Relaxed structures from a DFT study of Co at the coincidence interface of Ru(0001) with TiN(001)

They can include metastable forms and reference structures, such as a clean host or a free molecule. Learned potentials proposed many of the starting structures, and made any amorphous part.

A periodic cell (CoN44Ru95Ti44, net moment 1.8 μB), relaxed in r2SCAN with the first 38 atoms held:
184
Lattice="-2.7043 9.368 0 -10.8172 0 0 -0.429 -0.5017 21.4518" pbc="T T T"
Ti -2.168 0.465 18.149
N -4.201 0.799 18.135
Ti -6.295 1.341 18.107
N -8.354 1.766 18.148
Ti -3.885 2.95 18.144
N -5.932 3.42 18.097
Ti -7.97 3.885 18.119
Ti -5.561 5.494 18.135
N -7.658 6.037 18.132
Ti -9.691 6.379 18.146
N -5.207 7.596 18.126
Ti -7.274 8.098 18.121
N -9.36 8.602 18.129
N -10.891 -0.011 18.208
Ti -10.409 2.086 18.245
N -1.807 2.53 18.185
N -10.05 4.297 18.181
Ti -12.274 4.745 18.24
N -3.506 5.061 18.154
N -11.797 6.827 18.204
Ti -3.165 7.312 18.187
Ti -11.395 8.887 18.195
Ru -6.598 -0.209 20.249
Ru -7.976 2.171 20.239
Ru -5.228 7.061 20.241
Ru -3.906 0.036 20.282
Ru -2.406 2.287 20.295
Ru -9.383 4.516 20.277
Ru -3.836 4.66 20.254
Ru -7.951 6.779 20.281
Ru -1.024 -0.087 20.388
Ru -5.298 2.245 20.419
Ru -6.622 4.506 20.42
Ru -10.725 6.883 20.445
Ru -9.309 -0.116 20.604
Ru -13.286 6.917 20.571
Ru -10.657 2.24 20.667
Ru -11.979 4.565 20.661
Ru -4.806 1.173 0.987
Ru -2.095 1.175 1.027
Ru -6.167 3.496 1.04
Ru -3.454 3.527 1.043
Ru -7.511 5.831 1.012
Ru -4.807 5.888 1.015
Ru -8.845 8.173 0.998
Ru -6.162 8.228 0.957
Ru -7.48 1.168 1.073
Ru -8.834 3.531 1.12
Ru -2.134 5.858 1.147
Ru -3.472 8.204 1.057
Ru -10.233 1.181 1.202
Ru -11.603 3.511 1.199
Ru -10.191 5.875 1.152
Ru -11.567 8.213 1.186
Ru -8.873 0.406 3.247
Ru -6.15 0.389 3.168
Ru -3.464 0.392 3.171
Ru -0.788 0.386 3.234
Ru -7.511 2.732 3.187
Ru -4.81 2.733 3.189
Ru -2.14 2.718 3.218
Ru -8.863 5.083 3.199
Ru -6.154 5.083 3.183
Ru -3.488 5.071 3.195
Ru -10.219 7.428 3.219
Ru -7.502 7.424 3.168
Ru -4.831 7.425 3.173
Ru -10.228 2.747 3.266
Ru -11.584 5.09 3.257
Ru -12.952 7.425 3.252
Ru -7.539 1.172 5.327
Ru -4.806 1.181 5.305
Ru -8.891 3.525 5.342
Ru -6.168 3.513 5.3
Ru -7.527 5.858 5.295
Ru -8.882 8.196 5.295
Ru -6.154 8.226 5.333
Ru -10.259 1.179 5.385
Ru -2.118 1.178 5.391
Ru -11.605 3.518 5.374
Ru -3.459 3.53 5.373
Ru -10.243 5.871 5.363
Ru -4.803 5.885 5.351
Ru -2.133 5.87 5.369
Ru -11.607 8.212 5.373
Ru -3.48 8.211 5.385
Ru -6.201 0.4 7.363
Ru -7.569 2.722 7.376
Ru -4.811 2.737 7.441
Ru -8.915 5.072 7.42
Ru -6.152 5.089 7.373
Ru -7.517 7.428 7.354
Ru -8.911 0.429 7.493
Ru -3.482 0.407 7.533
Ru -10.243 2.775 7.539
Ru -11.586 5.108 7.508
Ru -3.482 5.077 7.527
Ru -10.287 7.432 7.46
Ru -4.845 7.43 7.539
Ru -0.783 0.378 7.601
Ru -2.134 2.714 7.556
Ru -12.947 7.431 7.559
Ru -7.534 5.875 9.333
Co -7.51 1.222 9.426
Ru -6.233 3.508 9.366
Ru -8.888 8.213 9.37
Ru -4.982 1.181 9.497
Ru -11.55 3.607 9.595
Ru -2.035 5.885 9.586
Ru -10.212 1.317 9.71
Ru -8.8 3.576 9.678
Ru -4.956 5.808 9.712
Ru -3.436 8.08 9.717
Ru -6.358 8.195 9.669
Ru -2.122 1.045 9.763
Ru -3.526 3.431 9.758
Ru -10.177 5.918 9.773
Ru -11.553 8.333 9.751
Ti -4.116 0.81 11.84
N -6.264 1.285 11.833
Ti -8.379 1.717 11.814
Ti -5.823 3.373 11.775
N -8.051 3.805 11.799
N -5.489 5.582 11.827
Ti -7.668 6.031 11.762
N -9.747 6.341 11.847
N -7.199 8.122 11.809
Ti -9.389 8.621 11.778
Ti -10.828 0.006 11.881
N -2.079 0.513 11.883
N -10.437 2.063 11.858
Ti -1.732 2.607 11.868
N -3.778 3.052 11.855
Ti -10.128 4.217 11.876
N -12.172 4.68 11.895
Ti -3.41 5.161 11.857
Ti -11.803 6.771 11.886
N -3.086 7.307 11.861
Ti -5.118 7.651 11.861
N -11.431 8.887 11.858
N -4.185 0.866 13.923
Ti -6.277 1.302 13.936
N -8.366 1.709 13.925
Ti -3.813 3.003 13.945
N -5.915 3.421 13.893
Ti -7.995 3.855 13.898
Ti -5.545 5.527 13.918
N -7.631 5.965 13.897
Ti -9.717 6.389 13.933
N -5.17 7.679 13.945
Ti -7.266 8.086 13.926
N -9.344 8.519 13.913
N -10.819 0.009 13.967
Ti -2.092 0.464 13.968
Ti -10.45 2.103 13.971
N -1.723 2.568 13.971
N -10.088 4.256 13.963
Ti -12.179 4.692 13.987
N -3.448 5.13 13.955
N -11.809 6.817 13.964
Ti -3.08 7.278 13.98
Ti -11.435 8.92 13.957
Ti -4.196 0.827 16.02
N -6.287 1.293 16.037
Ti -8.376 1.725 16.046
N -3.832 2.982 16.048
Ti -5.919 3.415 16.009
N -8.009 3.851 16.028
N -5.555 5.54 16.034
Ti -7.64 6 16.015
Ti -5.181 7.644 16.045
N -7.274 8.099 16.033
Ti -9.362 8.562 16.034
Ti -10.83 0.022 16.076
N -2.107 0.431 16.065
N -10.468 2.14 16.101
Ti -1.733 2.588 16.093
Ti -10.104 4.244 16.087
N -12.181 4.69 16.109
Ti -3.465 5.116 16.061
N -9.73 6.401 16.053
Ti -11.813 6.805 16.073
N -3.086 7.244 16.088
N -11.453 8.955 16.08

A periodic cell (CoN44Ru95Ti44, net moment 2.2 μB), relaxed in r2SCAN with the first 38 atoms held:
184
Lattice="-2.7043 9.368 0 -10.8172 0 0 -0.429 -0.5017 21.4518" pbc="T T T"
Ti -2.168 0.465 18.149
N -4.201 0.799 18.135
Ti -6.295 1.341 18.107
N -8.354 1.766 18.148
Ti -3.885 2.95 18.144
N -5.932 3.42 18.097
Ti -7.97 3.885 18.119
Ti -5.561 5.494 18.135
N -7.658 6.037 18.132
Ti -9.691 6.379 18.146
N -5.207 7.596 18.126
Ti -7.274 8.098 18.121
N -9.36 8.602 18.129
N -10.891 -0.011 18.208
Ti -10.409 2.086 18.245
N -1.807 2.53 18.185
N -10.05 4.297 18.181
Ti -12.274 4.745 18.24
N -3.506 5.061 18.154
N -11.797 6.827 18.204
Ti -3.165 7.312 18.187
Ti -11.395 8.887 18.195
Ru -6.598 -0.209 20.249
Ru -7.976 2.171 20.239
Ru -5.228 7.061 20.241
Ru -3.906 0.036 20.282
Ru -2.406 2.287 20.295
Ru -9.383 4.516 20.277
Ru -3.836 4.66 20.254
Ru -7.951 6.779 20.281
Ru -1.024 -0.087 20.388
Ru -5.298 2.245 20.419
Ru -6.622 4.506 20.42
Ru -10.725 6.883 20.445
Ru -9.309 -0.116 20.604
Ru -13.286 6.917 20.571
Ru -10.657 2.24 20.667
Ru -11.979 4.565 20.661
Ru -4.792 1.174 0.988
Ru -2.082 1.175 1.027
Ru -6.156 3.499 1.041
Ru -3.44 3.529 1.038
Ru -7.499 5.832 1.014
Ru -4.794 5.891 1.007
Ru -8.835 8.173 1.002
Ru -6.149 8.229 0.956
Ru -7.467 1.167 1.068
Ru -8.825 3.529 1.122
Ru -10.177 5.875 1.147
Ru -3.46 8.204 1.061
Ru -10.217 1.183 1.204
Ru -11.589 3.513 1.2
Ru -2.118 5.861 1.156
Ru -11.553 8.216 1.185
Ru -6.13 0.389 3.165
Ru -3.438 0.393 3.173
Ru -0.761 0.386 3.233
Ru -7.49 2.732 3.186
Ru -4.785 2.734 3.181
Ru -2.115 2.72 3.219
Ru -8.84 5.083 3.198
Ru -6.13 5.084 3.18
Ru -3.463 5.073 3.197
Ru -10.195 7.431 3.222
Ru -7.481 7.426 3.163
Ru -4.804 7.424 3.179
Ru -8.847 0.408 3.253
Ru -10.202 2.748 3.265
Ru -11.56 5.091 3.259
Ru -12.927 7.428 3.253
Ru -7.503 1.175 5.332
Ru -4.771 1.178 5.298
Ru -6.141 3.514 5.294
Ru -7.498 5.855 5.289
Ru -4.768 5.884 5.345
Ru -8.852 8.197 5.303
Ru -6.116 8.218 5.322
Ru -10.218 1.179 5.391
Ru -2.073 1.179 5.389
Ru -11.569 3.52 5.375
Ru -8.861 3.522 5.354
Ru -3.419 3.532 5.367
Ru -10.206 5.875 5.358
Ru -2.097 5.874 5.385
Ru -11.561 8.218 5.373
Ru -3.441 8.21 5.398
Ru -7.478 7.424 7.346
Ru -6.143 0.392 7.361
Ru -7.525 2.726 7.398
Ru -4.765 2.738 7.405
Ru -8.884 5.073 7.433
Ru -6.118 5.088 7.359
Ru -3.418 0.396 7.5
Ru -10.205 2.776 7.545
Ru -11.553 5.117 7.5
Ru -3.44 5.076 7.523
Ru -12.902 7.43 7.534
Ru -10.237 7.438 7.49
Ru -4.791 7.424 7.549
Ru -8.869 0.434 7.557
Ru -0.728 0.366 7.608
Ru -2.086 2.714 7.551
Ru -6.157 3.524 9.34
Ru -7.488 5.865 9.333
Ru -4.842 1.185 9.435
Ru -8.819 8.224 9.392
Co -2.056 5.795 9.521
Ru -7.413 1.205 9.555
Ru -11.516 3.629 9.59
Ru -6.282 8.179 9.621
Ru -10.176 1.345 9.732
Ru -3.487 3.418 9.746
Ru -8.765 3.594 9.722
Ru -4.937 5.794 9.71
Ru -10.13 5.944 9.743
Ru -2.07 1.008 9.774
Ru -3.366 7.96 9.759
Ru -11.498 8.336 9.752
Ti -4.146 0.796 11.822
N -6.327 1.281 11.803
N -3.801 3.047 11.846
Ti -5.842 3.386 11.766
N -8.078 3.814 11.82
N -5.505 5.574 11.823
Ti -7.713 6.025 11.767
N -9.775 6.345 11.844
N -7.234 8.121 11.8
Ti -9.44 8.586 11.803
Ti -10.856 0.008 11.868
N -2.101 0.51 11.876
Ti -8.431 1.742 11.856
N -10.466 2.072 11.868
Ti -1.751 2.617 11.859
Ti -10.159 4.239 11.878
N -12.201 4.696 11.897
Ti -3.413 5.162 11.851
Ti -11.858 6.76 11.877
N -3.105 7.3 11.87
Ti -5.143 7.636 11.858
N -11.472 8.875 11.867
N -4.21 0.865 13.914
Ti -6.302 1.305 13.921
N -8.387 1.71 13.943
Ti -3.831 2.993 13.938
N -5.933 3.419 13.89
Ti -8.015 3.867 13.911
Ti -5.56 5.521 13.914
N -7.648 5.969 13.898
Ti -9.741 6.39 13.943
N -5.189 7.677 13.941
Ti -7.284 8.087 13.924
N -9.369 8.522 13.916
N -10.843 0.008 13.965
Ti -2.114 0.466 13.957
Ti -10.48 2.103 13.98
N -1.744 2.57 13.967
N -10.109 4.259 13.967
Ti -12.196 4.694 13.993
N -3.468 5.127 13.951
N -11.828 6.817 13.959
Ti -3.098 7.284 13.984
Ti -11.462 8.914 13.959
Ti -4.207 0.826 16.018
N -6.297 1.293 16.03
N -3.841 2.982 16.045
Ti -5.927 3.414 16.008
N -8.018 3.852 16.032
N -5.563 5.539 16.033
Ti -7.649 6.003 16.014
Ti -5.19 7.643 16.042
N -7.283 8.1 16.032
Ti -9.37 8.564 16.032
Ti -10.843 0.021 16.079
N -2.118 0.431 16.061
Ti -8.389 1.727 16.052
N -10.479 2.141 16.104
Ti -1.745 2.588 16.092
Ti -10.114 4.245 16.09
N -12.192 4.69 16.113
Ti -3.473 5.115 16.059
N -9.74 6.401 16.055
Ti -11.825 6.803 16.071
N -3.097 7.244 16.088
N -11.464 8.955 16.081

A periodic cell (CoN44Ru95Ti44, net moment 1.7 μB), relaxed in r2SCAN with the first 38 atoms held:
184
Lattice="-2.7043 9.368 0 -10.8172 0 0 -0.429 -0.5017 21.4518" pbc="T T T"
Ti -2.168 0.465 18.149
N -4.201 0.799 18.135
Ti -6.295 1.341 18.107
N -8.354 1.766 18.148
Ti -3.885 2.95 18.144
N -5.932 3.42 18.097
Ti -7.97 3.885 18.119
Ti -5.561 5.494 18.135
N -7.658 6.037 18.132
Ti -9.691 6.379 18.146
N -5.207 7.596 18.126
Ti -7.274 8.098 18.121
N -9.36 8.602 18.129
N -10.891 -0.011 18.208
Ti -10.409 2.086 18.245
N -1.807 2.53 18.185
N -10.05 4.297 18.181
Ti -12.274 4.745 18.24
N -3.506 5.061 18.154
N -11.797 6.827 18.204
Ti -3.165 7.312 18.187
Ti -11.395 8.887 18.195
Ru -6.598 -0.209 20.249
Ru -7.976 2.171 20.239
Ru -5.228 7.061 20.241
Ru -3.906 0.036 20.282
Ru -2.406 2.287 20.295
Ru -9.383 4.516 20.277
Ru -3.836 4.66 20.254
Ru -7.951 6.779 20.281
Ru -1.024 -0.087 20.388
Ru -5.298 2.245 20.419
Ru -6.622 4.506 20.42
Ru -10.725 6.883 20.445
Ru -9.309 -0.116 20.604
Ru -13.286 6.917 20.571
Ru -10.657 2.24 20.667
Ru -11.979 4.565 20.661
Ru -4.792 1.174 0.987
Ru -2.079 1.175 1.025
Ru -6.154 3.5 1.042
Ru -3.439 3.528 1.044
Ru -7.496 5.83 1.016
Ru -4.793 5.889 1.011
Ru -8.833 8.173 0.999
Ru -6.148 8.228 0.962
Ru -7.465 1.168 1.068
Ru -8.823 3.53 1.127
Ru -10.175 5.875 1.15
Ru -3.457 8.204 1.06
Ru -10.214 1.183 1.205
Ru -11.584 3.514 1.201
Ru -2.117 5.861 1.151
Ru -11.552 8.215 1.187
Ru -6.126 0.389 3.166
Ru -3.435 0.392 3.169
Ru -0.755 0.383 3.234
Ru -7.484 2.731 3.192
Ru -4.786 2.736 3.181
Ru -2.112 2.719 3.212
Ru -8.837 5.084 3.204
Ru -6.127 5.084 3.191
Ru -3.458 5.074 3.194
Ru -10.192 7.43 3.22
Ru -7.479 7.423 3.161
Ru -4.799 7.425 3.174
Ru -8.842 0.407 3.256
Ru -10.195 2.749 3.268
Ru -11.554 5.092 3.261
Ru -12.919 7.427 3.26
Ru -7.49 1.175 5.338
Ru -4.771 1.176 5.292
Ru -6.135 3.529 5.301
Ru -7.482 5.849 5.293
Ru -4.777 5.876 5.338
Ru -8.847 8.199 5.298
Ru -6.116 8.218 5.319
Ru -10.21 1.176 5.39
Ru -2.068 1.181 5.375
Ru -11.561 3.52 5.371
Ru -8.848 3.524 5.359
Ru -3.412 3.533 5.36
Ru -10.202 5.876 5.368
Ru -2.09 5.87 5.377
Ru -11.559 8.219 5.39
Ru -3.436 8.208 5.387
Co -6.078 5.109 7.307
Ru -7.472 7.417 7.347
Ru -6.125 0.384 7.37
Ru -7.514 2.733 7.416
Ru -4.751 2.748 7.394
Ru -8.863 5.071 7.438
Ru -3.412 0.413 7.482
Ru -2.073 2.717 7.537
Ru -10.187 2.774 7.533
Ru -11.531 5.107 7.512
Ru -3.45 5.075 7.514
Ru -10.216 7.446 7.493
Ru -4.794 7.414 7.523
Ru -8.841 0.443 7.555
Ru -0.725 0.363 7.594
Ru -12.891 7.433 7.563
Ru -6.122 3.61 9.296
Ru -7.401 5.837 9.296
Ru -4.81 1.192 9.423
Ru -8.795 8.225 9.411
Ru -7.364 1.238 9.575
Ru -11.487 3.596 9.578
Ru -2 5.863 9.58
Ru -6.268 8.199 9.596
Ru -10.17 1.324 9.715
Ru -3.456 3.447 9.742
Ru -8.726 3.596 9.741
Ru -4.87 5.821 9.716
Ru -3.38 8.081 9.713
Ru -2.068 1.045 9.759
Ru -10.139 5.939 9.754
Ru -11.509 8.33 9.755
Ti -5.873 3.32 11.727
Ti -7.734 6.03 11.724
Ti -4.147 0.788 11.811
N -6.345 1.275 11.794
N -3.813 3.043 11.84
N -8.08 3.807 11.818
N -5.515 5.577 11.814
N -9.78 6.341 11.848
Ti -5.143 7.644 11.845
N -7.248 8.114 11.783
Ti -9.446 8.585 11.814
Ti -10.86 0.014 11.885
N -2.108 0.51 11.873
Ti -8.452 1.721 11.857
N -10.478 2.072 11.868
Ti -1.755 2.616 11.865
Ti -10.164 4.223 11.882
N -12.202 4.691 11.909
Ti -3.432 5.159 11.851
Ti -11.84 6.77 11.892
N -3.111 7.31 11.873
N -11.478 8.874 11.874
N -4.217 0.862 13.908
Ti -6.307 1.302 13.926
N -8.395 1.706 13.945
Ti -3.843 2.994 13.931
N -5.94 3.417 13.88
Ti -8.015 3.866 13.902
Ti -5.571 5.514 13.891
N -7.651 5.966 13.887
Ti -9.74 6.381 13.948
N -5.196 7.675 13.935
Ti -7.286 8.08 13.919
N -9.372 8.519 13.916
N -10.849 0.009 13.971
Ti -2.124 0.466 13.959
Ti -10.485 2.108 13.987
N -1.752 2.569 13.97
N -10.113 4.257 13.97
Ti -12.205 4.697 13.993
N -3.474 5.126 13.953
N -11.834 6.814 13.97
Ti -3.108 7.281 13.983
Ti -11.468 8.91 13.972
Ti -4.21 0.825 16.015
N -6.3 1.294 16.03
N -3.846 2.981 16.042
Ti -5.931 3.412 16.007
N -8.02 3.851 16.028
N -5.567 5.539 16.027
Ti -7.647 6.002 16.015
Ti -5.194 7.642 16.041
N -7.285 8.098 16.029
Ti -9.37 8.563 16.029
Ti -10.848 0.022 16.078
N -2.121 0.43 16.062
Ti -8.391 1.724 16.052
N -10.482 2.14 16.106
Ti -1.749 2.588 16.092
Ti -10.114 4.244 16.091
N -12.195 4.689 16.112
Ti -3.481 5.114 16.062
N -9.74 6.4 16.056
Ti -11.829 6.804 16.077
N -3.101 7.243 16.09
N -11.466 8.955 16.085

A periodic cell (CoN44Ru95Ti44, net moment 2.3 μB), relaxed in r2SCAN with the first 38 atoms held:
184
Lattice="-2.7043 9.368 0 -10.8172 0 0 -0.429 -0.5017 21.4518" pbc="T T T"
Ti -2.168 0.465 18.149
N -4.201 0.799 18.135
Ti -6.295 1.341 18.107
N -8.354 1.766 18.148
Ti -3.885 2.95 18.144
N -5.932 3.42 18.097
Ti -7.97 3.885 18.119
Ti -5.561 5.494 18.135
N -7.658 6.037 18.132
Ti -9.691 6.379 18.146
N -5.207 7.596 18.126
Ti -7.274 8.098 18.121
N -9.36 8.602 18.129
N -10.891 -0.011 18.208
Ti -10.409 2.086 18.245
N -1.807 2.53 18.185
N -10.05 4.297 18.181
Ti -12.274 4.745 18.24
N -3.506 5.061 18.154
N -11.797 6.827 18.204
Ti -3.165 7.312 18.187
Ti -11.395 8.887 18.195
Ru -6.598 -0.209 20.249
Ru -7.976 2.171 20.239
Ru -5.228 7.061 20.241
Ru -3.906 0.036 20.282
Ru -2.406 2.287 20.295
Ru -9.383 4.516 20.277
Ru -3.836 4.66 20.254
Ru -7.951 6.779 20.281
Ru -1.024 -0.087 20.388
Ru -5.298 2.245 20.419
Ru -6.622 4.506 20.42
Ru -10.725 6.883 20.445
Ru -9.309 -0.116 20.604
Ru -13.286 6.917 20.571
Ru -10.657 2.24 20.667
Ru -11.979 4.565 20.661
Ru -4.792 1.174 0.985
Ru -2.081 1.175 1.024
Ru -6.154 3.5 1.045
Ru -3.438 3.53 1.037
Ru -7.499 5.833 1.011
Ru -4.792 5.89 1.01
Ru -8.833 8.173 0.998
Ru -6.15 8.23 0.954
Ru -7.466 1.168 1.066
Ru -8.823 3.531 1.121
Ru -10.177 5.876 1.148
Ru -2.12 5.86 1.15
Ru -3.457 8.205 1.064
Ru -10.216 1.184 1.205
Ru -11.588 3.514 1.204
Ru -11.553 8.215 1.185
Ru -6.128 0.391 3.164
Ru -3.438 0.393 3.171
Ru -0.759 0.387 3.234
Ru -7.487 2.732 3.186
Ru -4.784 2.734 3.179
Ru -2.115 2.72 3.212
Ru -8.84 5.084 3.197
Ru -6.13 5.086 3.176
Ru -3.461 5.073 3.199
Ru -10.194 7.431 3.217
Ru -7.482 7.427 3.164
Ru -4.806 7.426 3.169
Ru -8.845 0.406 3.253
Ru -10.199 2.749 3.265
Ru -11.557 5.094 3.258
Ru -12.923 7.427 3.253
Ru -7.502 1.178 5.333
Ru -4.768 1.178 5.297
Ru -6.135 3.514 5.295
Ru -7.498 5.857 5.29
Ru -4.751 5.883 5.327
Ru -8.849 8.203 5.297
Ru -6.119 8.217 5.317
Ru -10.213 1.18 5.387
Ru -2.075 1.182 5.38
Ru -11.566 3.522 5.373
Ru -8.853 3.524 5.351
Ru -3.414 3.55 5.353
Ru -10.204 5.877 5.363
Ru -2.11 5.866 5.368
Ru -11.566 8.215 5.386
Ru -3.438 8.214 5.386
Ru -6.082 5.092 7.349
Ru -7.479 7.423 7.347
Ru -6.137 0.399 7.361
Ru -7.517 2.732 7.402
Ru -4.744 2.758 7.4
Ru -8.878 5.072 7.427
Ru -3.41 0.385 7.492
Ru -2.088 2.726 7.538
Ru -10.192 2.772 7.534
Ru -11.547 5.103 7.504
Co -3.45 5.076 7.513
Ru -10.229 7.439 7.484
Ru -4.79 7.423 7.524
Ru -8.866 0.422 7.552
Ru -0.734 0.389 7.594
Ru -12.909 7.427 7.561
Ru -6.139 3.538 9.337
Ru -7.466 5.856 9.326
Ru -4.831 1.185 9.421
Ru -8.817 8.222 9.396
Ru -7.395 1.221 9.556
Ru -11.505 3.593 9.571
Ru -2.043 5.836 9.559
Ru -6.284 8.184 9.612
Ru -10.173 1.325 9.722
Ru -8.741 3.588 9.733
Ru -4.905 5.82 9.737
Ru -3.4 8.064 9.718
Ru -2.079 1.036 9.763
Ru -3.462 3.435 9.785
Ru -10.156 5.929 9.756
Ru -11.523 8.318 9.752
Ti -4.148 0.799 11.813
N -6.334 1.28 11.8
Ti -5.856 3.374 11.76
N -8.079 3.812 11.822
N -5.505 5.572 11.825
Ti -7.722 6.022 11.751
N -9.776 6.341 11.849
N -7.238 8.118 11.795
Ti -9.44 8.587 11.804
Ti -10.854 0.011 11.879
N -2.106 0.511 11.877
Ti -8.438 1.73 11.857
N -10.471 2.071 11.871
Ti -1.746 2.613 11.867
N -3.807 3.043 11.857
Ti -10.162 4.225 11.881
N -12.199 4.689 11.917
Ti -3.43 5.149 11.857
Ti -11.841 6.76 11.874
N -3.11 7.309 11.863
Ti -5.143 7.643 11.853
N -11.474 8.872 11.87
N -4.214 0.863 13.912
Ti -6.305 1.303 13.924
N -8.39 1.708 13.944
Ti -3.834 2.99 13.939
N -5.936 3.418 13.891
Ti -8.016 3.866 13.91
Ti -5.566 5.522 13.909
N -7.651 5.968 13.894
Ti -9.743 6.384 13.946
N -5.193 7.676 13.939
Ti -7.286 8.085 13.922
N -9.37 8.52 13.915
N -10.845 0.007 13.969
Ti -2.12 0.462 13.959
Ti -10.481 2.105 13.986
N -1.747 2.567 13.972
N -10.111 4.257 13.97
Ti -12.202 4.697 13.996
N -3.469 5.126 13.96
N -11.832 6.814 13.965
Ti -3.102 7.279 13.982
Ti -11.465 8.908 13.966
Ti -4.21 0.824 16.019
N -6.298 1.293 16.031
N -3.843 2.98 16.046
Ti -5.929 3.413 16.009
N -8.019 3.851 16.031
N -5.565 5.539 16.032
Ti -7.649 6.003 16.017
Ti -5.192 7.643 16.042
N -7.285 8.099 16.031
Ti -9.37 8.563 16.032
Ti -10.844 0.022 16.079
N -2.12 0.43 16.062
Ti -8.39 1.724 16.052
N -10.48 2.14 16.106
Ti -1.746 2.587 16.095
Ti -10.114 4.244 16.092
N -12.193 4.689 16.114
Ti -3.478 5.114 16.063
N -9.74 6.4 16.056
Ti -11.826 6.805 16.077
N -3.099 7.243 16.088
N -11.465 8.955 16.084
